Relaxed crystal structures

TiVAlN (P63mc), relaxed in r2SCAN:
{"group": "P6_3mc", "cell": {"a": 2.922, "c": 13.351}, "sites": [["Ti", "2b", "1/3", "2/3", 0.0898], ["V", "2b", "1/3", "2/3", 0.4187], ["Al", "2b", "1/3", "2/3", 0.7585], ["N", "2a", 0, 0, 0.0019]]}

TiZnAl6 (P4/mmm), relaxed in r2SCAN:
{"group": "P4/mmm", "cell": {"a": 3.934, "c": 8.106}, "sites": [["Ti", "1a", 0, 0, 0], ["Zn", "1d", 0.5, 0.5, 0.5], ["Al", "1c", 0.5, 0.5, 0], ["Al", "1b", 0, 0, 0.5], ["Al", "4i", 0, 0.5, 0.2488]]}

Ti2CuAl5 (P4/mmm), relaxed in PBEsol:
{"group": "P4/mmm", "cell": {"a": 3.931, "c": 7.676}, "sites": [["Ti", "1a", 0, 0, 0], ["Ti", "1b", 0, 0, 0.5], ["Cu", "1d", 0.5, 0.5, 0.5], ["Al", "1c", 0.5, 0.5, 0], ["Al", "4i", 0, 0.5, 0.2633]]}

Ti2CuAl5 (Pmmm), relaxed in PBEsol:
{"group": "Pmmm", "cell": {"a": 3.941, "b": 3.834, "c": 7.831}, "sites": [["Ti", "2q", 0, 0, 0.2458], ["Al", "2t", 0.5, 0.5, 0.2641], ["Al", "1b", 0.5, 0, 0], ["Al", "1e", 0, 0.5, 0], ["Cu", "1d", 0.5, 0, 0.5], ["Al", "1g", 0, 0.5, 0.5]]}

Ti2NiAl4Si (Pmmm), relaxed in PBEsol:
{"group": "Pmmm", "cell": {"a": 3.974, "b": 3.673, "c": 7.774}, "sites": [["Ti", "2q", 0, 0, 0.2318], ["Al", "2t", 0.5, 0.5, 0.276], ["Al", "1b", 0.5, 0, 0], ["Si", "1e", 0, 0.5, 0], ["Ni", "1d", 0.5, 0, 0.5], ["Al", "1g", 0, 0.5, 0.5]]}

HfTiCuAl5 (Pmm2), relaxed in r2SCAN:
{"group": "Pmm2", "cell": {"a": 3.998, "b": 3.918, "c": 7.954}, "sites": [["Ti", "1a", 0, 0, 0.238], ["Hf", "1a", 0, 0, 0.7452], ["Al", "1d", 0.5, 0.5, 0.2555], ["Al", "1d", 0.5, 0.5, 0.7262], ["Al", "1c", 0.5, 0, -0.001], ["Al", "1b", 0, 0.5, -0.0001], ["Cu", "1c", 0.5, 0, 0.4856], ["Al", "1b", 0, 0.5, 0.4856]]}

HfTiCuGa2Al3 (Pmm2), relaxed in PBEsol:
{"group": "Pmm2", "cell": {"a": 3.985, "b": 3.882, "c": 7.909}, "sites": [["Ti", "1a", 0, 0, 0.235], ["Hf", "1a", 0, 0, 0.7516], ["Al", "1d", 0.5, 0.5, 0.26], ["Al", "1d", 0.5, 0.5, 0.7211], ["Ga", "1c", 0.5, 0, 0.0007], ["Ga", "1b", 0, 0.5, 0.0017], ["Cu", "1c", 0.5, 0, 0.4873], ["Al", "1b", 0, 0.5, 0.4868]]}

ScTiCuAl4Si (Pmm2), relaxed in PBEsol:
{"group": "Pmm2", "cell": {"a": 3.93, "b": 3.87, "c": 7.939}, "sites": [["Ti", "1a", 0, 0, 0.238], ["Sc", "1a", 0, 0, 0.7447], ["Al", "1d", 0.5, 0.5, 0.2557], ["Si", "1d", 0.5, 0.5, 0.7274], ["Al", "1c", 0.5, 0, 0], ["Al", "1b", 0, 0.5, 0.0014], ["Cu", "1c", 0.5, 0, 0.4847], ["Al", "1b", 0, 0.5, 0.4876]]}

TiTaNiAl5 (Pmm2), relaxed in r2SCAN:
{"group": "Pmm2", "cell": {"a": 3.96, "b": 3.815, "c": 7.827}, "sites": [["Ti", "1a", 0, 0, 0.238], ["Ta", "1a", 0, 0, 0.7479], ["Al", "1d", 0.5, 0.5, 0.2632], ["Al", "1d", 0.5, 0.5, 0.7173], ["Al", "1c", 0.5, 0, -0.0041], ["Al", "1b", 0, 0.5, -0.004], ["Ni", "1c", 0.5, 0, 0.4928], ["Al", "1b", 0, 0.5, 0.4896]]}

MgHfTiZnAl4 (Pmm2), relaxed in r2SCAN:
{"group": "Pmm2", "cell": {"a": 4.012, "b": 4.014, "c": 8.197}, "sites": [["Ti", "1a", 0, 0, 0.238], ["Hf", "1a", 0, 0, 0.7628], ["Al", "1d", 0.5, 0.5, 0.2509], ["Al", "1d", 0.5, 0.5, 0.7509], ["Al", "1c", 0.5, 0, 0.0078], ["Al", "1b", 0, 0.5, 0.0088], ["Zn", "1c", 0.5, 0, 0.4943], ["Mg", "1b", 0, 0.5, 0.4951]]}

MgTiTaCuAl4 (Pmm2), relaxed in r2SCAN:
{"group": "Pmm2", "cell": {"a": 3.957, "b": 3.893, "c": 8.091}, "sites": [["Ti", "1a", 0, 0, 0.238], ["Ta", "1a", 0, 0, 0.7668], ["Al", "1d", 0.5, 0.5, 0.2585], ["Al", "1d", 0.5, 0.5, 0.7407], ["Al", "1c", 0.5, 0, 0.0044], ["Al", "1b", 0, 0.5, 0.0046], ["Cu", "1c", 0.5, 0, 0.502], ["Mg", "1b", 0, 0.5, 0.4991]]}

MgTi2ZnAl4 (Pmmm), relaxed in r2SCAN:
{"group": "Pmmm", "cell": {"a": 3.953, "b": 3.962, "c": 8.103}, "sites": [["Mg", "1a", 0, 0, 0], ["Ti", "2s", 0.5, 0, 0.2635], ["Zn", "1f", 0.5, 0.5, 0], ["Al", "1c", 0, 0, 0.5], ["Al", "1h", 0.5, 0.5, 0.5], ["Al", "2r", 0, 0.5, 0.2504]]}

ScTiCuAl4Si (Pmm2), relaxed in r2SCAN:
{"group": "Pmm2", "cell": {"a": 4.025, "b": 3.838, "c": 7.917}, "sites": [["Ti", "1a", 0, 0, 0.232], ["Sc", "1a", 0, 0, 0.7584], ["Al", "1d", 0.5, 0.5, 0.2632], ["Al", "1d", 0.5, 0.5, 0.7263], ["Al", "1c", 0.5, 0, 0.0011], ["Si", "1b", 0, 0.5, 0.0052], ["Cu", "1c", 0.5, 0, 0.488], ["Al", "1b", 0, 0.5, 0.4913]]}
